Relaxed point defects in Bi3TaO7 (P-1)

Each is one defect in a periodic cell, named by the atoms that it adds and removes. Nearby atoms may have rearranged, and its site needn't be the most stable one. Unless it was free, the lattice is the bulk crystal's, which may come from another functional.

One O vacancy (Bi18O41Ta6), relaxed in r2SCAN:
65
Lattice="5.0608 -4.5407 7.2899 6.5497 -2.2272 -7.2777 21.4936 2.3043 -14.5213" pbc="T T T"
O 21.559 -0.546 -17.212
O 24.248 -0.662 -15.88
Bi 22.275 -1.37 -15.369
O 26.203 -2.547 -14.652
O 21.634 0.343 -14.27
Bi 18.922 -0.759 -13.624
Bi 25.546 -0.754 -13.614
O 16.946 -1.505 -13.156
O 23.564 -1.475 -13.123
Bi 29.762 -3.79 -12.647
Bi 15.737 0.052 -12.022
O 19.561 -1.708 -11.781
O 26.298 -1.608 -11.796
Bi 22.469 0.02 -11.776
O 17.743 0.827 -11.828
O 24.56 -3.766 -11.116
Ta 26.486 -3.346 -10.847
O 21.745 -2.974 -10.646
O 28.414 -2.943 -10.634
O 23.556 -0.776 -9.919
Bi 18.601 -0.066 -9.917
O 26.038 -2.382 -9.174
O 12.737 -2.323 -9.22
Bi 23.257 -2.89 -9.1
Bi 16.628 -2.762 -9.138
O 19.427 -2.606 -9.116
O 8.453 -2.091 -7.776
O 15.13 -2.118 -7.702
O 21.775 -2.104 -7.696
O 13.128 -0.241 -7.425
Ta 13.222 -2.228 -7.268
Ta 19.884 -2.227 -7.235
O 20.112 -4.274 -6.876
O 17.978 -2.455 -6.772
O 24.666 -2.358 -6.765
O 11.328 -2.326 -6.801
O 7.084 -2.017 -5.35
Bi 9.86 -1.56 -5.381
Bi 16.515 -1.587 -5.389
O 13.737 -2.174 -5.295
O 20.385 -2.175 -5.259
O 9.497 -3.688 -4.595
O 16.183 -3.696 -4.558
Bi 14.212 -4.543 -4.528
O 4.732 -1.409 -3.908
O 11.344 -1.643 -3.802
Ta 6.651 -1.041 -3.659
Ta 13.286 -1.186 -3.61
O 8.577 -0.546 -3.438
O 6.944 -2.773 -2.778
Bi 17.267 -4.459 -2.701
Bi 10.561 -4.379 -2.703
O 13.498 -3.001 -2.731
O 15.302 -5.33 -2.642
Bi 3.384 -0.7 -1.87
O 9.492 -2.942 -1.38
O 16.175 -3.009 -1.302
Bi 14.206 -3.796 -0.856
Bi 7.492 -3.675 -0.9
O 11.465 -4.77 -0.221
Ta 11.619 -6.73 0.003
O 6.778 -1.974 0.191
Bi 10.734 -3.022 0.864
O 8.766 -3.797 1.34
O 11.524 -3.792 2.737
